Relaxed structures from a DFT study of TiI3 adsorbed on Si-terminated C54-TiSi2(111)

They can include metastable forms and reference structures, such as a clean host or a free molecule. Learned potentials proposed many of the starting structures, and made any amorphous part.

A slab (I3Si48Ti25, net moment 0.7 μB), relaxed in rev-vdW-DF2 with the first 30 atoms held:
76
Lattice="11.8869 0 0 -3.2621 11.4608 0 0 0 22.5" pbc="T T F"
Si 0.07 2.651 6
Si 6.014 2.651 6
Si 2.945 6.471 6
Si 8.889 6.471 6
Si -0.123 10.292 6
Si 5.82 10.292 6
Si 3.042 1.896 6.934
Si 8.986 1.896 6.934
Si -0.026 5.716 6.934
Si 5.917 5.716 6.934
Si 2.849 9.536 6.934
Si 8.792 9.536 6.934
Ti 5.072 0.384 7.256
Ti 11.016 0.384 7.256
Ti 2.004 4.204 7.256
Ti 7.947 4.204 7.256
Ti -1.065 8.024 7.256
Ti 4.879 8.024 7.256
Ti -0.968 3.448 8.19
Ti 4.975 3.448 8.19
Ti 1.907 7.269 8.19
Ti 7.85 7.269 8.19
Ti -1.162 11.089 8.19
Ti 4.782 11.089 8.19
Si 1.062 1.936 8.512
Si 7.005 1.936 8.512
Si 3.937 5.757 8.512
Si 9.88 5.757 8.512
Si 0.868 9.577 8.512
Si 6.812 9.577 8.512
Si 6.842 5.035 9.447
Si 0.938 5.053 9.449
Si 3.99 1.215 9.463
Si 9.923 1.202 9.457
Si -2.157 8.867 9.453
Si 3.798 8.85 9.452
Si 8.824 3.46 9.722
Si -0.175 7.294 9.72
Si 5.796 7.285 9.737
Si 2.724 11.093 9.727
Si 8.668 11.103 9.731
Si 2.918 3.47 9.762
Si -0.035 2.718 10.507
Si 5.9 2.707 10.532
Si 2.849 6.525 10.535
Si 8.718 6.504 10.478
Si -0.251 10.338 10.542
Si 5.691 10.322 10.56
Ti -1.113 5.003 11.021
Ti 7.938 1.184 11.138
Ti 4.864 4.996 11.141
Ti 1.796 8.83 11.131
Ti 1.981 1.194 11.162
Ti 7.751 8.811 11.171
Ti 10.878 0.403 11.901
Ti 4.954 0.45 11.891
Ti 4.731 8.101 11.884
Ti 1.862 4.26 12.01
Ti 7.848 4.259 12.001
Ti -1.139 8.081 12.009
Si 0.795 6.53 12.129
Si 3.828 2.732 12.248
Si 9.847 2.744 12.156
Si 6.615 6.545 12.331
Si -2.296 10.383 12.253
Si 3.625 10.391 12.261
Si 8.917 6.541 12.809
Si 0.227 2.483 12.893
Si 6.149 2.58 12.881
Si 3.117 6.455 12.902
Si 0.031 10.306 12.896
Si 5.948 10.263 12.932
Ti -0.948 4.995 13.679
I 8.809 3.847 15.024
I -0.494 7.472 14.961
I 1.41 4.002 15.056

A slab (I3Si48Ti25, net moment 0.7 μB), relaxed in rev-vdW-DF2 with the first 30 atoms held:
76
Lattice="11.8869 0 0 -3.2621 11.4608 0 0 0 22.5" pbc="T T F"
Si 0.07 2.651 6
Si 6.014 2.651 6
Si 2.945 6.471 6
Si 8.889 6.471 6
Si -0.123 10.292 6
Si 5.82 10.292 6
Si 3.042 1.896 6.934
Si 8.986 1.896 6.934
Si -0.026 5.716 6.934
Si 5.917 5.716 6.934
Si 2.849 9.536 6.934
Si 8.792 9.536 6.934
Ti 5.072 0.384 7.256
Ti 11.016 0.384 7.256
Ti 2.004 4.204 7.256
Ti 7.947 4.204 7.256
Ti -1.065 8.024 7.256
Ti 4.879 8.024 7.256
Ti -0.968 3.448 8.19
Ti 4.975 3.448 8.19
Ti 1.907 7.269 8.19
Ti 7.85 7.269 8.19
Ti -1.162 11.089 8.19
Ti 4.782 11.089 8.19
Si 1.062 1.936 8.512
Si 7.005 1.936 8.512
Si 3.937 5.757 8.512
Si 9.88 5.757 8.512
Si 0.868 9.577 8.512
Si 6.812 9.577 8.512
Si 4.006 1.232 9.449
Si 9.911 1.215 9.447
Si 0.912 5.047 9.453
Si 6.866 5.029 9.453
Si -2.159 8.841 9.456
Si 3.797 8.856 9.463
Si 2.894 3.473 9.72
Si 8.865 3.465 9.738
Si -0.15 7.283 9.73
Si 5.794 7.274 9.728
Si 8.631 11.1 9.722
Si 2.725 11.111 9.762
Si -0.1 2.684 10.477
Si 5.916 2.703 10.536
Si 2.819 6.519 10.542
Si 5.707 10.348 10.532
Si -0.23 10.357 10.507
Si 8.759 6.502 10.56
Ti 1.956 1.183 11.018
Ti 7.933 1.176 11.141
Ti 4.865 5.009 11.132
Ti 7.745 8.825 11.139
Ti -1.067 4.99 11.172
Ti 1.788 8.835 11.161
Ti 7.799 4.282 11.884
Ti -1.201 8.044 11.901
Ti 4.76 8.091 11.891
Ti 4.93 0.441 12.01
Ti 10.918 0.44 12.002
Ti 1.931 4.262 12.011
Si 3.863 2.71 12.13
Si -2.231 10.386 12.157
Si 3.633 10.373 12.249
Si 9.682 2.726 12.331
Si 0.773 6.563 12.252
Si 6.694 6.572 12.261
Si 0.096 2.724 12.807
Si 6.186 2.636 12.902
Si 9.016 6.445 12.932
Si 3.101 6.485 12.897
Si 0.036 10.122 12.894
Si 5.955 10.222 12.881
Ti 2.12 1.184 13.678
I 11.874 0.03 15.024
I 2.563 3.663 14.967
I 4.481 0.194 15.056

A slab (I3Si48Ti25, net moment 0.7 μB), relaxed in rev-vdW-DF2 with the first 30 atoms held:
76
Lattice="11.8869 0 0 -3.2621 11.4608 0 0 0 22.5" pbc="T T F"
Si 0.07 2.651 6
Si 6.014 2.651 6
Si 2.945 6.471 6
Si 8.889 6.471 6
Si -0.123 10.292 6
Si 5.82 10.292 6
Si 3.042 1.896 6.934
Si 8.986 1.896 6.934
Si -0.026 5.716 6.934
Si 5.917 5.716 6.934
Si 2.849 9.536 6.934
Si 8.792 9.536 6.934
Ti 5.072 0.384 7.256
Ti 11.016 0.384 7.256
Ti 2.004 4.204 7.256
Ti 7.947 4.204 7.256
Ti -1.065 8.024 7.256
Ti 4.879 8.024 7.256
Ti -0.968 3.448 8.19
Ti 4.975 3.448 8.19
Ti 1.907 7.269 8.19
Ti 7.85 7.269 8.19
Ti -1.162 11.089 8.19
Ti 4.782 11.089 8.19
Si 1.062 1.936 8.512
Si 7.005 1.936 8.512
Si 3.937 5.757 8.512
Si 9.88 5.757 8.512
Si 0.868 9.577 8.512
Si 6.812 9.577 8.512
Si 6.842 5.035 9.447
Si 3.991 1.215 9.463
Si 9.922 1.201 9.456
Si 0.938 5.053 9.45
Si -2.157 8.868 9.453
Si 3.798 8.85 9.453
Si 8.825 3.46 9.722
Si -0.176 7.294 9.719
Si 5.797 7.285 9.737
Si 2.724 11.093 9.727
Si 8.668 11.104 9.73
Si 2.918 3.47 9.762
Si -0.035 2.719 10.507
Si 5.899 2.707 10.533
Si 2.85 6.525 10.535
Si 8.718 6.505 10.479
Si -0.251 10.339 10.542
Si 5.691 10.322 10.56
Ti -1.113 5.004 11.023
Ti 7.938 1.184 11.137
Ti 4.865 4.996 11.142
Ti 1.796 8.829 11.131
Ti 1.981 1.195 11.162
Ti 7.751 8.812 11.171
Ti 10.879 0.403 11.901
Ti 4.955 0.451 11.891
Ti 4.732 8.101 11.884
Ti 1.862 4.259 12.011
Ti 7.848 4.259 12
Ti -1.138 8.082 12.009
Si 0.795 6.529 12.13
Si 3.829 2.732 12.249
Si 9.848 2.744 12.15
Si 6.619 6.546 12.33
Si -2.296 10.383 12.252
Si 3.626 10.391 12.261
Si 8.921 6.538 12.81
Si 0.228 2.482 12.894
Si 6.151 2.579 12.882
Si 3.116 6.458 12.901
Si 0.03 10.307 12.896
Si 5.948 10.263 12.933
Ti -0.939 4.99 13.683
I 8.81 3.848 15.026
I -0.473 7.472 14.956
I 1.424 4.008 15.057

A slab (I3Si48Ti25, net moment 0.7 μB), relaxed in rev-vdW-DF2 with the first 30 atoms held:
76
Lattice="11.8869 0 0 -3.2621 11.4608 0 0 0 22.5" pbc="T T F"
Si 0.07 2.651 6
Si 6.014 2.651 6
Si 2.945 6.471 6
Si 8.889 6.471 6
Si -0.123 10.292 6
Si 5.82 10.292 6
Si 3.042 1.896 6.934
Si 8.986 1.896 6.934
Si -0.026 5.716 6.934
Si 5.917 5.716 6.934
Si 2.849 9.536 6.934
Si 8.792 9.536 6.934
Ti 5.072 0.384 7.256
Ti 11.016 0.384 7.256
Ti 2.004 4.204 7.256
Ti 7.947 4.204 7.256
Ti -1.065 8.024 7.256
Ti 4.879 8.024 7.256
Ti -0.968 3.448 8.19
Ti 4.975 3.448 8.19
Ti 1.907 7.269 8.19
Ti 7.85 7.269 8.19
Ti -1.162 11.089 8.19
Ti 4.782 11.089 8.19
Si 1.062 1.936 8.512
Si 7.005 1.936 8.512
Si 3.937 5.757 8.512
Si 9.88 5.757 8.512
Si 0.868 9.577 8.512
Si 6.812 9.577 8.512
Si 4.006 1.233 9.45
Si 9.912 1.214 9.447
Si 0.912 5.047 9.453
Si 6.867 5.03 9.452
Si -2.159 8.841 9.456
Si 3.797 8.855 9.463
Si 2.892 3.474 9.718
Si 8.866 3.464 9.737
Si -0.151 7.283 9.73
Si 5.794 7.273 9.727
Si 8.631 11.101 9.723
Si 2.725 11.11 9.762
Si -0.1 2.685 10.48
Si 5.92 2.704 10.535
Si 2.818 6.518 10.542
Si 5.706 10.347 10.533
Si -0.231 10.357 10.506
Si 8.759 6.501 10.56
Ti 1.956 1.185 11.021
Ti 7.934 1.176 11.141
Ti 4.866 5.009 11.131
Ti 7.744 8.824 11.138
Ti -1.067 4.991 11.169
Ti 1.787 8.835 11.162
Ti 7.8 4.281 11.884
Ti -1.202 8.044 11.901
Ti 4.761 8.09 11.891
Ti 4.932 0.439 12.01
Ti 10.917 0.439 12.001
Ti 1.93 4.26 12.009
Si 3.863 2.708 12.129
Si -2.231 10.386 12.153
Si 3.635 10.371 12.247
Si 9.686 2.726 12.329
Si 0.772 6.563 12.252
Si 6.694 6.57 12.262
Si 0.101 2.719 12.811
Si 6.186 2.635 12.901
Si 9.017 6.442 12.932
Si 3.097 6.488 12.896
Si 0.034 10.123 12.893
Si 5.958 10.219 12.882
Ti 2.12 1.17 13.68
I 11.876 0.025 15.032
I 2.59 3.65 14.954
I 4.486 0.192 15.054

A slab (I3Si48Ti25, net moment 0.7 μB), relaxed in rev-vdW-DF2 with the first 30 atoms held:
76
Lattice="11.8869 0 0 -3.2621 11.4608 0 0 0 22.5" pbc="T T F"
Si 0.07 2.651 6
Si 6.014 2.651 6
Si 2.945 6.471 6
Si 8.889 6.471 6
Si -0.123 10.292 6
Si 5.82 10.292 6
Si 3.042 1.896 6.934
Si 8.986 1.896 6.934
Si -0.026 5.716 6.934
Si 5.917 5.716 6.934
Si 2.849 9.536 6.934
Si 8.792 9.536 6.934
Ti 5.072 0.384 7.256
Ti 11.016 0.384 7.256
Ti 2.004 4.204 7.256
Ti 7.947 4.204 7.256
Ti -1.065 8.024 7.256
Ti 4.879 8.024 7.256
Ti -0.968 3.448 8.19
Ti 4.975 3.448 8.19
Ti 1.907 7.269 8.19
Ti 7.85 7.269 8.19
Ti -1.162 11.089 8.19
Ti 4.782 11.089 8.19
Si 1.062 1.936 8.512
Si 7.005 1.936 8.512
Si 3.937 5.757 8.512
Si 9.88 5.757 8.512
Si 0.868 9.577 8.512
Si 6.812 9.577 8.512
Si 6.843 5.035 9.447
Si 3.991 1.215 9.464
Si 9.923 1.202 9.456
Si 0.937 5.054 9.451
Si -2.157 8.868 9.453
Si 3.798 8.851 9.453
Si 8.825 3.461 9.721
Si -0.177 7.295 9.718
Si 5.797 7.285 9.736
Si 2.725 11.093 9.727
Si 8.668 11.104 9.73
Si 2.918 3.47 9.762
Si -0.035 2.719 10.507
Si 5.899 2.706 10.533
Si 2.852 6.526 10.534
Si 8.718 6.505 10.481
Si -0.251 10.339 10.542
Si 5.691 10.322 10.559
Ti -1.113 5.004 11.024
Ti 7.938 1.184 11.137
Ti 4.866 4.996 11.143
Ti 1.797 8.83 11.131
Ti 1.981 1.195 11.163
Ti 7.751 8.812 11.168
Ti 4.955 0.45 11.891
Ti 10.878 0.403 11.9
Ti 4.733 8.1 11.884
Ti 1.863 4.258 12.011
Ti 7.846 4.257 11.998
Ti -1.139 8.081 12.008
Si 9.847 2.744 12.148
Si 0.796 6.528 12.128
Si 3.829 2.73 12.248
Si 6.622 6.546 12.328
Si -2.297 10.383 12.253
Si 3.625 10.39 12.261
Si 8.925 6.534 12.811
Si 0.227 2.483 12.894
Si 6.151 2.578 12.883
Si 3.116 6.456 12.9
Si 0.028 10.31 12.896
Si 5.947 10.263 12.932
Ti -0.937 4.975 13.687
I -0.462 7.461 14.947
I 8.813 3.85 15.034
I 1.437 4.011 15.054
